Relaxed surfaces of NdPO4 (I41/amd)

Miller indices refer to the conventional cell with roughly a = 7.1 Å, c = 6.3 Å. A slab's termination, or an adsorbate's site, needn't be the most stable one. Unless it was free, the lattice is the bulk crystal's, which may come from another functional.

A (100) slab (6 Nd, 24 O and 6 P atoms), relaxed in r2SCAN+rVV10:
36
Lattice="6.2086 0 0 0 7.087 0 0 0 25.0395" pbc="T T F"
O 0.18 1.772 7.788
O 6.029 5.315 7.788
O 4.401 0.572 8.906
P 5.392 1.772 8.923
O 4.401 2.972 8.906
O 1.808 4.115 8.906
P 0.816 5.315 8.923
O 1.808 6.515 8.906
Nd 2.222 1.772 9.02
Nd 3.987 5.315 9.02
O 0.065 1.772 10.217
O 6.143 5.315 10.217
O 2.884 1.772 11.304
O 3.324 5.315 11.304
O 4.785 0.552 12.52
Nd 0.726 1.772 12.52
P 3.84 1.772 12.52
O 4.785 2.992 12.52
O 1.423 4.095 12.52
P 2.369 5.315 12.52
Nd 5.483 5.315 12.52
O 1.423 6.535 12.52
O 2.884 1.772 13.736
O 3.324 5.315 13.736
O 0.065 1.772 14.822
O 6.143 5.315 14.822
Nd 2.222 1.772 16.02
Nd 3.987 5.315 16.02
O 4.401 0.572 16.133
P 5.392 1.772 16.117
O 4.401 2.972 16.133
O 1.808 4.115 16.133
P 0.816 5.315 16.117
O 1.808 6.515 16.133
O 0.18 1.772 17.252
O 6.029 5.315 17.252

A (310) slab (10 Nd, 40 O and 10 P atoms), relaxed in r2SCAN+rVV10:
60
Lattice="6.2086 0 0 -3.1043 11.2055 0 0 0 27.9127" pbc="T T F"
O 2.733 10.412 7.787
O 1.735 0.547 8.473
P -2.414 10.701 8.846
O 3.183 6.94 8.934
Nd 0.688 10.649 8.987
O -1.498 9.471 9.222
O 1.189 8.435 9.623
O 2.937 3.49 9.988
P 2.196 7.302 10.016
Nd -0.982 7.32 10.107
O 2.898 11.108 10.08
O 1.216 6.15 10.373
O -1.306 5.018 10.649
O 3.263 0.147 11.145
Nd 0.884 3.922 11.137
P 3.926 3.883 11.064
O 3.082 7.704 11.244
O 4.921 2.745 11.438
O 1.383 1.71 11.919
P 2.317 0.55 12.299
Nd 5.43 0.56 12.276
O 3.04 4.316 12.276
O -0.258 8.04 12.279
O -1.74 10.605 12.688
O 1.646 9.57 13.062
O 0.248 4.659 13.314
O 3.279 0.946 13.434
P 0.702 8.409 13.436
Nd 3.798 8.418 13.444
O 1.654 7.251 13.814
O -1.654 6.195 14.099
O -0.175 1.295 14.479
P -0.702 5.038 14.477
Nd 2.411 5.029 14.469
O -0.248 8.788 14.598
O 4.563 3.877 14.85
O 1.74 2.841 15.224
P 0.787 1.691 15.613
Nd 3.883 1.681 15.637
O 0.258 5.407 15.634
O 3.168 9.13 15.636
O 1.721 0.531 15.994
O 1.288 10.701 16.475
O 3.127 5.743 16.668
O -0.159 2.095 16.767
Nd -0.884 9.525 16.776
P 2.283 9.564 16.849
O 1.306 8.429 17.264
O -1.216 7.296 17.539
O 3.31 2.338 17.833
Nd 0.982 6.127 17.805
P 4.012 6.144 17.896
O 3.272 9.956 17.925
O -1.189 5.012 18.289
O 1.498 3.976 18.691
Nd -0.688 2.798 18.926
O 3.026 6.507 18.979
P 2.414 2.746 19.067
O 1.37 1.694 19.439
O 3.476 3.035 20.126
